Relaxed structures from a DFT study of the ligand transfer O* + COCl2 → O-COCl* + Cl*, which hands Cl to a top Mo atom (originally bonded to 6 O) on bare α-MoO3(010)

They can include metastable forms and reference structures, such as a clean host or a free molecule. Learned potentials proposed many of the starting structures, and made any amorphous part.

A molecule (1 C, 2 Cl and 1 O atoms), relaxed in r2SCAN+rVV10:
4
pbc="F F F"
C 0.193 -0.005 -0.029
O 1.355 -0.038 -0.207
Cl -0.76 -1.38 0.464
Cl -0.788 1.423 -0.228

A slab (1 C, 2 Cl, 18 Mo and 55 O atoms), relaxed in r2SCAN+rVV10 with the first 27 atoms held:
76
Lattice="11.0355 0 0 0 11.7096 0 0 0 22.5" pbc="T T F"
O 2.753 3.767 6
O 6.432 3.767 6
O 10.111 3.767 6
O 2.753 7.671 6
O 6.432 7.671 6
O 10.111 7.671 6
O 2.753 11.574 6
O 6.432 11.574 6
O 10.111 11.574 6
Mo 2.754 3.602 7.657
Mo 6.432 3.602 7.657
Mo 10.111 3.602 7.657
Mo 2.754 7.505 7.657
Mo 6.432 7.505 7.657
Mo 10.111 7.505 7.657
Mo 2.754 11.409 7.657
Mo 6.432 11.409 7.657
Mo 10.111 11.409 7.657
O 2.754 1.868 7.876
O 6.432 1.868 7.876
O 10.111 1.868 7.876
O 2.754 5.771 7.876
O 6.432 5.771 7.876
O 10.111 5.771 7.876
O 2.754 9.674 7.876
O 6.432 9.674 7.876
O 10.111 9.674 7.876
O 0.917 3.888 8.183
O 4.59 3.89 8.185
O 8.271 3.893 8.179
O 0.914 7.802 8.175
O 4.593 7.799 8.177
O 8.271 7.799 8.18
O 0.917 11.706 8.191
O 4.59 11.705 8.187
O 8.272 11.701 8.174
O 6.434 3.89 10.041
O 10.109 3.892 10.033
O 2.755 7.79 10.037
O 6.434 7.79 10.043
O 10.108 7.792 10.04
O 6.437 11.697 10.023
O 10.108 11.695 10.028
O 2.752 3.887 10.088
O 2.753 11.702 10.066
O 8.273 2.015 10.303
O 0.917 5.926 10.259
O 4.591 5.918 10.288
O 8.272 5.919 10.313
O 0.915 9.813 10.289
O 4.593 9.815 10.29
O 8.271 9.822 10.305
O 0.903 2.015 10.374
O 4.601 2.017 10.357
Mo 0.908 0.275 10.565
Mo 4.6 0.277 10.564
Mo 8.271 0.282 10.552
Mo 0.907 4.201 10.57
Mo 4.597 4.189 10.581
Mo 8.271 4.185 10.559
Mo 0.914 8.082 10.551
Mo 4.593 8.084 10.555
Mo 8.271 8.088 10.56
O 0.862 0.056 12.219
O 4.664 0.07 12.215
O 8.27 0.134 12.213
O 8.277 4.032 12.219
O 0.84 4.139 12.232
O 4.654 4.097 12.242
O 0.917 7.935 12.212
O 4.588 7.944 12.216
O 8.273 7.945 12.221
O 2.719 2.095 13.052
C 2.345 1.728 14.111
Cl 0.859 2.235 14.849
Cl 3.218 0.607 15.11

A slab (1 C, 2 Cl, 18 Mo and 55 O atoms), relaxed in r2SCAN+rVV10 with the first 27 atoms held:
76
Lattice="11.0355 0 0 0 11.7096 0 0 0 22.5" pbc="T T F"
O 2.753 3.767 6
O 6.432 3.767 6
O 10.111 3.767 6
O 2.753 7.671 6
O 6.432 7.671 6
O 10.111 7.671 6
O 2.753 11.574 6
O 6.432 11.574 6
O 10.111 11.574 6
Mo 2.754 3.602 7.657
Mo 6.432 3.602 7.657
Mo 10.111 3.602 7.657
Mo 2.754 7.505 7.657
Mo 6.432 7.505 7.657
Mo 10.111 7.505 7.657
Mo 2.754 11.409 7.657
Mo 6.432 11.409 7.657
Mo 10.111 11.409 7.657
O 2.754 1.868 7.876
O 6.432 1.868 7.876
O 10.111 1.868 7.876
O 2.754 5.771 7.876
O 6.432 5.771 7.876
O 10.111 5.771 7.876
O 2.754 9.674 7.876
O 6.432 9.674 7.876
O 10.111 9.674 7.876
O 0.914 3.896 8.175
O 4.593 3.897 8.178
O 8.271 3.896 8.18
O 0.917 7.803 8.188
O 4.591 7.801 8.186
O 8.271 7.799 8.174
O 0.917 11.695 8.188
O 4.59 11.696 8.183
O 8.272 11.701 8.177
O 2.755 3.886 10.035
O 6.434 3.887 10.042
O 10.108 3.887 10.04
O 6.435 7.794 10.032
O 10.106 7.794 10.021
O 6.437 11.697 10.031
O 10.11 11.698 10.036
O 2.754 7.799 10.066
O 2.752 11.694 10.092
O 0.915 2.018 10.268
O 4.59 2.015 10.275
O 8.272 2.016 10.31
O 0.914 5.909 10.28
O 4.593 5.913 10.305
O 8.271 5.918 10.306
O 8.272 9.824 10.302
O 0.903 9.824 10.381
O 4.601 9.826 10.352
Mo 0.915 4.181 10.549
Mo 0.908 0.293 10.572
Mo 4.603 0.287 10.572
Mo 8.272 0.281 10.557
Mo 4.593 4.179 10.555
Mo 8.271 4.185 10.56
Mo 0.908 8.08 10.565
Mo 4.597 8.087 10.573
Mo 8.272 8.089 10.553
O 8.271 0.129 12.217
O 0.849 0.222 12.237
O 4.681 0.203 12.233
O 0.918 4.038 12.21
O 4.588 4.022 12.214
O 8.272 4.04 12.22
O 0.848 7.845 12.212
O 4.647 7.897 12.225
O 8.28 7.942 12.213
O 2.719 9.901 13.057
C 2.314 10.279 14.101
Cl 0.846 9.717 14.837
Cl 3.116 11.468 15.078

A slab (1 C, 2 Cl, 18 Mo and 55 O atoms), relaxed in r2SCAN+rVV10 with the first 27 atoms held:
76
Lattice="11.0355 0 0 0 11.7096 0 0 0 22.5" pbc="T T F"
O 2.753 3.767 6
O 6.432 3.767 6
O 10.111 3.767 6
O 2.753 7.671 6
O 6.432 7.671 6
O 10.111 7.671 6
O 2.753 11.574 6
O 6.432 11.574 6
O 10.111 11.574 6
Mo 2.754 3.602 7.657
Mo 6.432 3.602 7.657
Mo 10.111 3.602 7.657
Mo 2.754 7.505 7.657
Mo 6.432 7.505 7.657
Mo 10.111 7.505 7.657
Mo 2.754 11.409 7.657
Mo 6.432 11.409 7.657
Mo 10.111 11.409 7.657
O 2.754 1.868 7.876
O 6.432 1.868 7.876
O 10.111 1.868 7.876
O 2.754 5.771 7.876
O 6.432 5.771 7.876
O 10.111 5.771 7.876
O 2.754 9.674 7.876
O 6.432 9.674 7.876
O 10.111 9.674 7.876
O 0.917 3.889 8.183
O 4.59 3.889 8.184
O 8.271 3.895 8.179
O 0.914 7.801 8.176
O 4.593 7.801 8.177
O 8.271 7.799 8.18
O 0.917 11.705 8.188
O 4.59 11.705 8.188
O 8.271 11.702 8.173
O 6.434 3.893 10.036
O 10.108 3.893 10.035
O 2.754 7.79 10.035
O 6.434 7.79 10.041
O 10.109 7.79 10.041
O 6.436 11.694 10.025
O 10.106 11.694 10.024
O 2.753 3.885 10.089
O 2.754 11.705 10.069
O 8.272 2.016 10.302
O 0.917 5.92 10.269
O 4.59 5.919 10.27
O 8.271 5.92 10.312
O 0.915 9.814 10.293
O 4.592 9.814 10.294
O 8.271 9.821 10.305
O 0.896 2.018 10.358
O 4.611 2.018 10.357
Mo 0.907 0.279 10.566
Mo 4.6 0.279 10.566
Mo 8.272 0.282 10.552
Mo 0.907 4.194 10.574
Mo 4.599 4.193 10.574
Mo 8.271 4.185 10.558
Mo 0.915 8.083 10.552
Mo 4.593 8.083 10.551
Mo 8.271 8.087 10.56
O 0.846 0.068 12.218
O 4.661 0.069 12.218
O 8.272 0.133 12.212
O 8.271 4.031 12.218
O 0.845 4.122 12.237
O 4.66 4.121 12.237
O 0.919 7.933 12.212
O 4.589 7.933 12.212
O 8.271 7.944 12.22
O 2.753 2.088 12.796
C 2.75 2.089 13.977
Cl 1.307 2.097 14.937
Cl 4.19 2.084 14.941

A slab (18 Mo and 54 O atoms), relaxed in r2SCAN+rVV10 with the first 27 atoms held:
72
Lattice="11.0355 0 0 0 11.7096 0 0 0 22.5" pbc="T T F"
O 2.753 3.767 6
O 6.432 3.767 6
O 10.111 3.767 6
O 2.753 7.671 6
O 6.432 7.671 6
O 10.111 7.671 6
O 2.753 11.574 6
O 6.432 11.574 6
O 10.111 11.574 6
Mo 2.754 3.602 7.657
Mo 6.432 3.602 7.657
Mo 10.111 3.602 7.657
Mo 2.754 7.505 7.657
Mo 6.432 7.505 7.657
Mo 10.111 7.505 7.657
Mo 2.754 11.409 7.657
Mo 6.432 11.409 7.657
Mo 10.111 11.409 7.657
O 2.754 1.868 7.876
O 6.432 1.868 7.876
O 10.111 1.868 7.876
O 2.754 5.771 7.876
O 6.432 5.771 7.876
O 10.111 5.771 7.876
O 2.754 9.674 7.876
O 6.432 9.674 7.876
O 10.111 9.674 7.876
O 0.914 3.895 8.181
O 4.593 3.896 8.182
O 8.271 3.895 8.18
O 0.914 7.798 8.182
O 4.593 7.797 8.182
O 8.271 7.797 8.183
O 0.914 11.701 8.181
O 4.593 11.701 8.181
O 8.271 11.701 8.181
O 2.754 3.89 10.044
O 6.433 3.889 10.046
O 10.11 3.89 10.046
O 6.432 7.793 10.048
O 2.754 11.695 10.044
O 6.432 11.696 10.044
O 10.111 11.696 10.044
O 2.754 7.793 10.051
O 10.111 7.792 10.051
O 0.914 2.015 10.309
O 4.593 2.015 10.308
O 8.271 2.015 10.31
O 0.914 5.918 10.314
O 4.593 5.918 10.316
O 8.271 5.918 10.315
O 0.914 9.822 10.311
O 4.593 9.822 10.309
O 8.271 9.822 10.31
Mo 0.915 0.281 10.563
Mo 4.593 0.281 10.562
Mo 8.272 0.281 10.563
Mo 0.915 4.184 10.564
Mo 4.593 4.183 10.564
Mo 8.272 4.184 10.567
Mo 0.915 8.088 10.568
Mo 4.593 8.089 10.567
Mo 8.271 8.088 10.567
O 0.915 0.136 12.222
O 4.594 0.136 12.222
O 8.271 0.134 12.222
O 0.916 4.035 12.223
O 4.592 4.032 12.223
O 8.272 4.036 12.226
O 0.915 7.945 12.227
O 4.593 7.947 12.227
O 8.27 7.945 12.226

A slab (1 C, 2 Cl, 18 Mo and 55 O atoms), relaxed in r2SCAN+rVV10 with the first 27 atoms held:
76
Lattice="11.0355 0 0 0 11.7096 0 0 0 22.5" pbc="T T F"
O 2.753 3.767 6
O 6.432 3.767 6
O 10.111 3.767 6
O 2.753 7.671 6
O 6.432 7.671 6
O 10.111 7.671 6
O 2.753 11.574 6
O 6.432 11.574 6
O 10.111 11.574 6
Mo 2.754 3.602 7.657
Mo 6.432 3.602 7.657
Mo 10.111 3.602 7.657
Mo 2.754 7.505 7.657
Mo 6.432 7.505 7.657
Mo 10.111 7.505 7.657
Mo 2.754 11.409 7.657
Mo 6.432 11.409 7.657
Mo 10.111 11.409 7.657
O 2.754 1.868 7.876
O 6.432 1.868 7.876
O 10.111 1.868 7.876
O 2.754 5.771 7.876
O 6.432 5.771 7.876
O 10.111 5.771 7.876
O 2.754 9.674 7.876
O 6.432 9.674 7.876
O 10.111 9.674 7.876
O 4.596 0 8.159
O 0.909 3.891 8.186
O 4.59 3.897 8.174
O 8.27 3.897 8.206
O 0.913 7.792 8.182
O 4.594 7.792 8.18
O 8.271 7.797 8.19
O 0.911 11.705 8.186
O 8.281 11.704 8.178
O 2.78 11.705 9.935
O 10.082 3.845 10.037
O 6.433 3.915 10.019
O 6.449 7.821 10.048
O 10.099 7.819 10.039
O 6.434 11.699 9.988
O 2.74 3.907 10.061
O 2.745 7.765 10.05
O 10.117 11.669 10.066
O 8.125 1.881 10.256
O 0.922 2.003 10.336
O 4.598 2.048 10.303
O 0.864 5.903 10.312
O 4.602 5.92 10.309
O 0.923 9.813 10.288
O 4.571 9.805 10.264
O 8.29 9.896 10.297
O 8.284 5.961 10.395
Mo 4.654 0.298 10.49
Mo 8.259 4.226 10.525
Mo 1.002 0.265 10.551
Mo 0.897 4.168 10.571
Mo 4.587 4.183 10.57
Mo 0.917 8.082 10.557
Mo 4.592 8.087 10.56
Mo 8.275 8.15 10.555
Mo 8.362 0.263 10.742
O 4.562 0.084 12.142
O 1.242 0.052 12.184
O 0.889 4.034 12.23
O 8.246 3.952 12.168
O 4.602 4.052 12.228
O 0.906 7.947 12.218
O 4.598 7.972 12.222
O 8.281 8.032 12.215
O 7.342 11.316 12.275
Cl 9.579 1.068 12.558
C 6.928 0.144 13.422
O 6.761 1.295 13.651
Cl 6.625 10.57 14.566

A slab (1 C, 2 Cl, 18 Mo and 55 O atoms), relaxed in r2SCAN+rVV10 with the first 27 atoms held:
76
Lattice="11.0355 0 0 0 11.7096 0 0 0 22.5" pbc="T T F"
O 2.753 3.767 6
O 6.432 3.767 6
O 10.111 3.767 6
O 2.753 7.671 6
O 6.432 7.671 6
O 10.111 7.671 6
O 2.753 11.574 6
O 6.432 11.574 6
O 10.111 11.574 6
Mo 2.754 3.602 7.657
Mo 6.432 3.602 7.657
Mo 10.111 3.602 7.657
Mo 2.754 7.505 7.657
Mo 6.432 7.505 7.657
Mo 10.111 7.505 7.657
Mo 2.754 11.409 7.657
Mo 6.432 11.409 7.657
Mo 10.111 11.409 7.657
O 2.754 1.868 7.876
O 6.432 1.868 7.876
O 10.111 1.868 7.876
O 2.754 5.771 7.876
O 6.432 5.771 7.876
O 10.111 5.771 7.876
O 2.754 9.674 7.876
O 6.432 9.674 7.876
O 10.111 9.674 7.876
O 0.909 3.892 8.188
O 4.588 3.9 8.17
O 8.271 3.895 8.196
O 0.912 7.793 8.182
O 4.592 7.795 8.18
O 8.272 7.806 8.197
O 0.911 11.701 8.197
O 4.597 11.704 8.163
O 8.284 11.692 8.161
O 10.08 3.836 10.038
O 6.426 3.917 9.996
O 2.744 7.775 10.048
O 6.44 7.827 10.021
O 10.102 7.817 10.037
O 2.791 11.703 9.963
O 6.458 11.695 10.025
O 2.737 3.902 10.055
O 10.105 11.685 10.108
O 8.104 1.89 10.235
O 0.924 1.996 10.332
O 4.606 2.047 10.275
O 0.865 5.9 10.312
O 4.594 5.918 10.304
O 8.284 5.947 10.316
O 0.914 9.82 10.303
O 4.573 9.815 10.299
O 8.301 9.89 10.408
Mo 4.684 0.302 10.517
Mo 8.253 4.221 10.503
Mo 8.268 8.13 10.543
Mo 1.025 0.261 10.567
Mo 0.895 4.165 10.566
Mo 4.584 4.179 10.555
Mo 0.912 8.084 10.56
Mo 4.591 8.089 10.556
Mo 8.397 0.298 10.791
O 1.22 0.074 12.208
O 4.598 0.154 12.173
O 0.892 4.028 12.225
O 4.614 4.035 12.214
O 8.206 3.997 12.155
O 0.912 7.937 12.217
O 4.614 7.946 12.216
O 8.224 7.875 12.186
O 7.324 11.427 12.34
Cl 9.557 1.253 12.56
C 7.782 10.689 13.346
O 8.871 10.22 13.448
Cl 6.517 10.462 14.525

A slab (1 C, 2 Cl, 18 Mo and 55 O atoms), relaxed in r2SCAN+rVV10 with the first 27 atoms held:
76
Lattice="11.0355 0 0 0 11.7096 0 0 0 22.5" pbc="T T F"
O 2.753 3.767 6
O 6.432 3.767 6
O 10.111 3.767 6
O 2.753 7.671 6
O 6.432 7.671 6
O 10.111 7.671 6
O 2.753 11.574 6
O 6.432 11.574 6
O 10.111 11.574 6
Mo 2.754 3.602 7.657
Mo 6.432 3.602 7.657
Mo 10.111 3.602 7.657
Mo 2.754 7.505 7.657
Mo 6.432 7.505 7.657
Mo 10.111 7.505 7.657
Mo 2.754 11.409 7.657
Mo 6.432 11.409 7.657
Mo 10.111 11.409 7.657
O 2.754 1.868 7.876
O 6.432 1.868 7.876
O 10.111 1.868 7.876
O 2.754 5.771 7.876
O 6.432 5.771 7.876
O 10.111 5.771 7.876
O 2.754 9.674 7.876
O 6.432 9.674 7.876
O 10.111 9.674 7.876
O 0.915 3.896 8.209
O 4.596 3.898 8.173
O 8.277 3.891 8.185
O 0.914 7.796 8.191
O 4.592 7.793 8.182
O 8.273 7.792 8.182
O 0.903 11.701 8.155
O 4.591 11.708 8.163
O 8.275 11.705 8.195
O 6.404 11.705 9.947
O 10.14 3.844 10.039
O 2.751 3.914 10.016
O 2.736 7.823 10.049
O 6.44 7.767 10.05
O 10.12 7.82 10.036
O 2.748 11.701 9.999
O 6.447 3.907 10.061
O 10.109 11.673 10.107
O 1.059 1.87 10.282
O 8.266 2.004 10.336
O 4.588 2.051 10.295
O 4.583 5.919 10.307
O 8.322 5.902 10.311
O 4.614 9.807 10.278
O 8.262 9.814 10.295
O 0.892 9.899 10.29
O 0.902 5.961 10.397
Mo 4.526 0.302 10.496
Mo 0.927 4.226 10.525
Mo 8.182 0.266 10.556
Mo 4.598 4.181 10.567
Mo 8.289 4.169 10.571
Mo 4.592 8.087 10.562
Mo 8.268 8.082 10.557
Mo 0.909 8.154 10.551
Mo 0.822 0.258 10.79
O 4.609 0.106 12.151
O 7.972 0.065 12.195
O 0.945 3.951 12.169
O 4.58 4.048 12.225
O 8.297 4.036 12.23
O 8.279 7.942 12.217
O 0.897 8.038 12.211
O 4.589 7.962 12.223
O 1.858 11.254 12.286
Cl 10.686 1.064 12.615
C 2.257 11.671 13.487
O 2.386 1.081 13.852
Cl 2.613 10.272 14.473

A slab (1 C, 2 Cl, 18 Mo and 55 O atoms), relaxed in r2SCAN+rVV10 with the first 27 atoms held:
76
Lattice="11.0355 0 0 0 11.7096 0 0 0 22.5" pbc="T T F"
O 2.753 3.767 6
O 6.432 3.767 6
O 10.111 3.767 6
O 2.753 7.671 6
O 6.432 7.671 6
O 10.111 7.671 6
O 2.753 11.574 6
O 6.432 11.574 6
O 10.111 11.574 6
Mo 2.754 3.602 7.657
Mo 6.432 3.602 7.657
Mo 10.111 3.602 7.657
Mo 2.754 7.505 7.657
Mo 6.432 7.505 7.657
Mo 10.111 7.505 7.657
Mo 2.754 11.409 7.657
Mo 6.432 11.409 7.657
Mo 10.111 11.409 7.657
O 2.754 1.868 7.876
O 6.432 1.868 7.876
O 10.111 1.868 7.876
O 2.754 5.771 7.876
O 6.432 5.771 7.876
O 10.111 5.771 7.876
O 2.754 9.674 7.876
O 6.432 9.674 7.876
O 10.111 9.674 7.876
O 0.914 3.895 8.197
O 4.587 3.892 8.186
O 8.266 3.9 8.17
O 0.915 7.806 8.196
O 4.59 7.793 8.183
O 8.27 7.795 8.18
O 0.927 11.691 8.158
O 4.59 11.701 8.199
O 8.276 11.703 8.165
O 2.724 3.836 10.041
O 10.105 3.917 9.997
O 2.744 7.818 10.042
O 10.118 7.827 10.019
O 6.47 11.703 9.966
O 10.138 11.695 10.03
O 6.415 3.902 10.059
O 6.422 7.776 10.053
O 2.747 11.686 10.114
O 0.748 1.889 10.237
O 4.603 1.996 10.335
O 8.284 2.046 10.278
O 0.927 5.947 10.315
O 4.542 5.9 10.317
O 8.273 5.917 10.306
O 4.592 9.82 10.305
O 8.252 9.815 10.301
O 0.942 9.892 10.412
Mo 8.365 0.301 10.52
Mo 0.895 4.222 10.503
Mo 0.911 8.131 10.545
Mo 4.706 0.261 10.571
Mo 4.573 4.165 10.571
Mo 8.262 4.178 10.558
Mo 4.591 8.085 10.564
Mo 8.27 8.089 10.558
Mo 1.043 0.3 10.799
O 4.899 0.075 12.212
O 8.28 0.153 12.177
O 0.846 3.999 12.156
O 4.569 4.028 12.23
O 8.295 4.035 12.216
O 0.86 7.873 12.187
O 4.591 7.94 12.222
O 8.298 7.945 12.218
O 11.006 11.428 12.349
Cl 2.2 1.263 12.565
C 0.443 10.68 13.339
O 1.537 10.215 13.421
Cl 10.23 10.43 14.53
